Relaxed structures: Fm-3m Co2MnSi(111) on P63/mmc AuSn(0001)

4 cells of Co2MnSi(111) on 3 of AuSn(0001), with [1-10] along [1-100]; the film is strained by −4.8% and −4.8% in the plane and +5.2% along its normal. The learned potential PET-MAD placed the film on the substrate, for up to three pairs of terminations. DFT then relaxed up to 6 Å on each side of the interface, with the rest of the substrate held and the rest of the film rigid, and the same atoms of each slab alone.

The strained slab of Fm-3m Co2MnSi(111) alone (32 Co, 16 Mn and 16 Si atoms), relaxed in r2SCAN+rVV10:
64
Lattice="0 7.5072 0 -6.5014 -3.7536 0 0 0 25.92" pbc="T T F"
Mn -5.482 0.006 6.602
Mn -2.231 1.882 6.602
Mn -5.482 3.759 6.602
Mn -2.231 5.636 6.602
Co -4.399 -1.872 7.719
Co -1.148 0.005 7.719
Co -4.399 1.882 7.719
Co -1.148 3.759 7.719
Si -3.315 0.005 8.347
Si -0.064 1.881 8.347
Si -3.315 3.758 8.347
Si -0.064 5.635 8.347
Co -5.482 0.006 9.244
Co -2.231 1.883 9.244
Co -5.482 3.759 9.244
Co -2.231 5.636 9.244
Mn -4.399 -1.872 10.085
Mn -1.148 0.005 10.085
Mn -4.399 1.882 10.085
Mn -1.148 3.759 10.085
Co -3.315 0.005 10.925
Co -0.065 1.881 10.925
Co -3.315 3.758 10.925
Co -0.065 5.635 10.925
Si -5.482 0.005 11.725
Si -2.232 1.881 11.725
Si -5.482 3.758 11.725
Si -2.232 5.635 11.725
Co -4.399 -1.873 12.537
Co -1.148 0.004 12.537
Co -4.399 1.881 12.537
Co -1.148 3.758 12.537
Mn -3.315 0.004 13.383
Mn -0.065 1.881 13.383
Mn -3.315 3.758 13.383
Mn -0.065 5.635 13.383
Co -5.483 0.004 14.23
Co -2.232 1.881 14.23
Co -5.483 3.758 14.23
Co -2.232 5.635 14.23
Si -4.399 -1.873 15.076
Si -1.148 0.004 15.076
Si -4.399 1.881 15.076
Si -1.148 3.758 15.076
Co -3.315 0.004 15.922
Co -0.065 1.881 15.922
Co -3.315 3.758 15.922
Co -0.065 5.635 15.922
Mn -5.483 0.004 16.769
Mn -2.232 1.881 16.769
Mn -5.483 3.758 16.769
Mn -2.232 5.635 16.769
Co -4.399 -1.873 17.615
Co -1.148 0.004 17.615
Co -4.399 1.881 17.615
Co -1.148 3.758 17.615
Si -3.315 0.004 18.462
Si -0.065 1.881 18.462
Si -3.315 3.758 18.462
Si -0.065 5.635 18.462
Co -5.483 0.004 19.308
Co -2.232 1.881 19.308
Co -5.483 3.758 19.308
Co -2.232 5.635 19.308

The interface (15 Au, 32 Co, 16 Mn, 16 Si and 15 Sn atoms), relaxed in r2SCAN+rVV10:
94
Lattice="0 7.5072 0 -6.5014 -3.7536 0 0 0 40.32" pbc="T T F"
Au -4.341 -0.011 6.748
Au -2.173 3.743 6.748
Au -0.006 7.496 6.748
Sn -2.172 1.244 7.92
Sn -4.339 4.998 7.92
Sn -0.005 4.998 7.92
Au -6.499 -3.75 9.558
Au -4.332 0.003 9.558
Au -2.164 3.757 9.558
Sn -6.499 -1.25 10.916
Sn -2.165 -1.25 10.916
Sn -4.332 2.504 10.916
Au -4.334 0 12.357
Au 0 0 12.357
Au -2.167 3.754 12.357
Sn -4.334 -2.502 13.753
Sn -2.167 1.251 13.753
Sn 0 5.005 13.753
Au -4.446 0.073 15.236
Au -2.186 3.632 15.225
Au -6.401 3.807 15.222
Sn -2.175 -1.25 16.006
Sn -4.346 2.517 16.622
Sn -0.014 2.492 16.597
Au -3.128 0.151 18.249
Au -2.955 4.76 18.26
Au -0.565 6.347 18.301
Sn -5.477 -2.941 19.284
Sn -5.608 0.515 19.297
Sn -2.019 2.423 19.289
Mn -3.224 0.463 20.94
Mn -3.174 4.499 20.942
Mn -0.181 6.288 20.961
Mn -0.026 2.496 21.117
Co -5.447 0.641 21.932
Co -2.209 2.487 21.933
Co -5.425 4.371 21.938
Co -2.194 -1.255 22.129
Si -4.361 2.5 22.631
Si -4.368 -1.251 22.675
Si -1.104 0.628 22.673
Si -1.108 4.367 22.673
Co -3.28 0.627 23.524
Co -3.275 4.37 23.525
Co -0.02 6.256 23.531
Co -0.026 2.5 23.551
Mn -5.437 -3.135 24.369
Mn -2.193 -1.254 24.421
Mn -5.44 0.629 24.367
Mn -2.199 2.497 24.368
Co -4.362 -1.254 25.226
Co -1.105 0.625 25.225
Co -4.359 2.499 25.223
Co -1.106 4.372 25.224
Si -3.275 0.625 26.02
Si -0.024 2.499 26.035
Si -3.275 4.374 26.021
Si -0.021 6.252 26.022
Co -5.441 -3.131 26.838
Co -2.191 -1.255 26.838
Co -5.441 0.622 26.838
Co -2.191 2.499 26.838
Mn -4.358 -1.255 27.684
Mn -1.107 0.622 27.684
Mn -4.358 2.499 27.684
Mn -1.107 4.376 27.684
Co -3.274 0.622 28.531
Co -0.023 2.499 28.531
Co -3.274 4.376 28.531
Co -0.023 6.253 28.531
Si -5.441 -3.131 29.377
Si -2.191 -1.255 29.377
Si -5.441 0.622 29.377
Si -2.191 2.499 29.377
Co -4.358 -1.255 30.223
Co -1.107 0.622 30.223
Co -4.358 2.499 30.223
Co -1.107 4.376 30.223
Mn -3.274 0.622 31.07
Mn -0.023 2.499 31.07
Mn -3.274 4.376 31.07
Mn -0.023 6.253 31.07
Co -5.441 -3.131 31.916
Co -2.191 -1.255 31.916
Co -5.441 0.622 31.916
Co -2.191 2.499 31.916
Si -4.358 -1.255 32.763
Si -1.107 0.622 32.763
Si -4.358 2.499 32.763
Si -1.107 4.376 32.763
Co -3.274 0.622 33.609
Co -0.023 2.499 33.609
Co -3.274 4.376 33.609
Co -0.023 6.253 33.609

The interface (15 Au, 32 Co, 16 Mn, 16 Si and 15 Sn atoms), relaxed in r2SCAN+rVV10:
94
Lattice="0 7.5072 0 -6.5014 -3.7536 0 0 0 40.32" pbc="T T F"
Sn -4.341 -2.502 6.936
Sn -2.174 1.251 6.936
Sn -0.007 5.005 6.936
Au -4.341 0 8.122
Au -0.006 0 8.122
Au -2.173 3.754 8.122
Sn -2.17 -1.251 9.57
Sn -4.337 2.502 9.57
Sn -0.003 2.502 9.57
Au -4.337 -0.001 10.999
Au -0.003 0 10.999
Au -2.17 3.753 10.999
Sn -4.334 -2.502 12.408
Sn -2.167 1.251 12.408
Sn 0 5.005 12.408
Au -4.334 0 13.804
Au 0 0 13.804
Au -2.167 3.754 13.804
Sn -2.151 -1.107 15.116
Sn -0.104 2.308 15.245
Sn -4.334 2.527 15.172
Au -2.086 4.072 16.549
Au -4.506 -0.456 16.655
Au -2.119 1.06 16.851
Sn -6.25 1.762 17.347
Au -2.362 5.868 18.84
Au -0.329 0.33 18.887
Sn -2.083 2.874 18.939
Sn -5.03 -1.271 19.183
Au -4.74 2.152 19.533
Co -3.43 0.264 20.599
Co -3.617 4.18 20.62
Co -0.452 2.196 20.735
Co -0.505 5.93 20.7
Mn -5.749 0.327 21.405
Mn -5.82 4.059 21.449
Mn -2.599 2.249 21.528
Mn -2.559 5.939 21.595
Co -4.736 -1.557 22.36
Co -1.473 0.336 22.392
Co -4.739 2.204 22.385
Co -1.441 4.075 22.387
Si -3.639 0.327 23.112
Si -0.385 2.201 23.14
Si -3.638 4.082 23.119
Si -0.389 5.958 23.129
Co -5.799 0.327 23.963
Co -2.557 2.206 23.985
Co -5.804 4.079 23.972
Co -2.554 5.955 23.994
Mn -4.723 -1.55 24.811
Mn -1.468 0.329 24.822
Mn -4.721 2.201 24.816
Mn -1.463 4.078 24.822
Co -3.635 0.326 25.665
Co -0.383 2.203 25.669
Co -3.636 4.081 25.665
Co -0.383 5.958 25.666
Si -5.801 0.326 26.447
Si -2.55 2.203 26.447
Si -5.801 4.08 26.447
Si -2.55 5.957 26.447
Co -4.718 -1.55 27.294
Co -1.467 0.326 27.294
Co -4.718 2.203 27.294
Co -1.467 4.08 27.294
Mn -3.634 0.326 28.14
Mn -0.383 2.203 28.14
Mn -3.634 4.08 28.14
Mn -0.383 5.957 28.14
Co -5.801 0.326 28.987
Co -2.55 2.203 28.987
Co -5.801 4.08 28.987
Co -2.55 5.957 28.987
Si -4.718 -1.55 29.833
Si -1.467 0.326 29.833
Si -4.718 2.203 29.833
Si -1.467 4.08 29.833
Co -3.634 0.326 30.68
Co -0.383 2.203 30.68
Co -3.634 4.08 30.68
Co -0.383 5.957 30.68
Mn -5.801 0.326 31.526
Mn -2.55 2.203 31.526
Mn -5.801 4.08 31.526
Mn -2.55 5.957 31.526
Co -4.718 -1.55 32.372
Co -1.467 0.326 32.372
Co -4.718 2.203 32.372
Co -1.467 4.08 32.372
Si -3.634 0.326 33.219
Si -0.383 2.203 33.219
Si -3.634 4.08 33.219
Si -0.383 5.957 33.219

The strained slab of Fm-3m Co2MnSi(111) alone (32 Co, 16 Mn and 16 Si atoms), relaxed in r2SCAN+rVV10:
64
Lattice="0 7.5072 0 -6.5014 -3.7536 0 0 0 25.92" pbc="T T F"
Co -3.587 0.344 6.734
Co -0.337 2.221 6.734
Co -3.587 4.098 6.734
Co -0.337 5.974 6.734
Mn -5.755 0.344 7.611
Mn -2.504 2.221 7.611
Mn -5.755 4.097 7.611
Mn -2.504 5.974 7.611
Co -4.671 -1.533 8.449
Co -1.42 0.344 8.449
Co -4.671 2.221 8.449
Co -1.42 4.098 8.449
Si -3.587 0.344 9.214
Si -0.336 2.221 9.214
Si -3.587 4.098 9.214
Si -0.336 5.975 9.214
Co -5.754 0.344 10.074
Co -2.504 2.221 10.074
Co -5.754 4.098 10.074
Co -2.504 5.975 10.074
Mn -4.671 -1.533 10.904
Mn -1.42 0.344 10.904
Mn -4.671 2.221 10.904
Mn -1.42 4.098 10.904
Co -3.587 0.344 11.755
Co -0.336 2.221 11.755
Co -3.587 4.098 11.755
Co -0.336 5.975 11.755
Si -5.754 0.344 12.537
Si -2.504 2.221 12.537
Si -5.754 4.098 12.537
Si -2.504 5.975 12.537
Co -4.671 -1.533 13.383
Co -1.42 0.344 13.383
Co -4.671 2.221 13.383
Co -1.42 4.098 13.383
Mn -3.587 0.344 14.23
Mn -0.337 2.221 14.23
Mn -3.587 4.098 14.23
Mn -0.337 5.975 14.23
Co -5.754 0.344 15.076
Co -2.504 2.221 15.076
Co -5.754 4.098 15.076
Co -2.504 5.975 15.076
Si -4.671 -1.533 15.922
Si -1.42 0.344 15.922
Si -4.671 2.221 15.922
Si -1.42 4.098 15.922
Co -3.587 0.344 16.769
Co -0.337 2.221 16.769
Co -3.587 4.098 16.769
Co -0.337 5.975 16.769
Mn -5.754 0.344 17.615
Mn -2.504 2.221 17.615
Mn -5.754 4.098 17.615
Mn -2.504 5.975 17.615
Co -4.671 -1.533 18.462
Co -1.42 0.344 18.462
Co -4.671 2.221 18.462
Co -1.42 4.098 18.462
Si -3.587 0.344 19.308
Si -0.337 2.221 19.308
Si -3.587 4.098 19.308
Si -0.337 5.975 19.308
